Relaxed surfaces of La (P63/mmc)

Miller indices refer to the conventional cell with roughly a = 3.8 Å, c = 12.3 Å. A slab's termination, or an adsorbate's site, needn't be the most stable one. Unless it was free, the lattice is the bulk crystal's, which may come from another functional.

A (0001) slab (La4), relaxed in r2SCAN with the first 2 atoms held:
4
Lattice="3.7813 0 0 -1.8907 3.2747 0 0 0 24.6674" pbc="T T F"
La 0 0 6.719
La 1.891 1.092 9.579
La 0 0 12.704
La 0 2.183 15.515

A (0001) slab with H added as an adsorbate (HLa12), relaxed in r2SCAN with the first 6 atoms held:
13
Lattice="0 6.5494 0 -5.672 3.2747 0 0 0 24.6674" pbc="T T F"
La -3.781 2.183 6.771
La 0 2.183 6.771
La -1.891 5.458 6.771
La 0 0 9.579
La -1.891 3.275 9.579
La -3.781 6.549 9.579
La -1.878 1.084 12.669
La -3.79 4.36 12.712
La -5.671 7.652 12.712
La -0.099 0.057 15.63
La -1.881 3.147 15.61
La -3.666 6.605 15.61
H -1.89 1.091 16.832

A (0001) slab with H added as an adsorbate (HLa12), relaxed in r2SCAN with the first 6 atoms held:
13
Lattice="0 6.5494 0 -5.672 3.2747 0 0 0 24.6674" pbc="T T F"
La 0 0 6.719
La -1.891 3.275 6.719
La -3.781 6.549 6.719
La -1.891 1.092 9.579
La -3.781 4.366 9.579
La 0 4.366 9.579
La 0 0 12.65
La -1.891 3.275 12.71
La -3.781 6.549 12.71
La 0 2.069 15.578
La -3.881 2.24 15.578
La -1.791 5.515 15.578
H 0 0 16.787

A (0001) slab with H added as an adsorbate (HLa12), relaxed in r2SCAN with the first 6 atoms held:
13
Lattice="0 6.5494 0 -5.672 3.2747 0 0 0 24.6674" pbc="T T F"
La -3.781 2.183 6.771
La 0 2.183 6.771
La -1.891 5.458 6.771
La 0 0 9.579
La -1.891 3.275 9.579
La -3.781 6.549 9.579
La -1.889 1.093 12.698
La -3.783 4.368 12.698
La 0 4.364 12.698
La 0 0.052 15.589
La -1.846 3.249 15.589
La -3.826 6.523 15.589
H 0 2.183 16.731

A (0001) slab with CH3 added as an adsorbate (CH3La12), relaxed in r2SCAN with the first 6 atoms held:
16
Lattice="0 6.5494 0 -5.672 3.2747 0 0 0 24.6674" pbc="T T F"
La -3.781 2.183 6.771
La 0 2.183 6.771
La -1.891 5.458 6.771
La 0 0 9.579
La -1.891 3.275 9.579
La -3.781 6.549 9.579
La 0 4.341 12.641
La -3.775 4.356 12.685
La -1.897 7.631 12.685
La -1.763 3.327 15.626
La 0 6.387 15.602
La -3.909 6.602 15.626
C 0 4.377 17.602
H -0.862 3.884 18.089
H 0 5.377 18.077
H -4.81 7.159 18.089

A (0001) slab with CH3 added as an adsorbate (CH3La12), relaxed in r2SCAN with the first 6 atoms held:
16
Lattice="0 6.5494 0 -5.672 3.2747 0 0 0 24.6674" pbc="T T F"
La -3.781 2.183 6.771
La 0 2.183 6.771
La -1.891 5.458 6.771
La 0 0 9.579
La -1.891 3.275 9.579
La -3.781 6.549 9.579
La -1.914 1.11 12.677
La -3.809 4.377 12.677
La -0.039 4.389 12.675
La -1.93 3.351 15.595
La -0.086 6.546 15.595
La -3.789 6.554 15.579
C -1.959 5.497 17.538
H -1.963 4.508 18.032
H -2.82 5.995 18.021
H -1.104 5.995 18.032
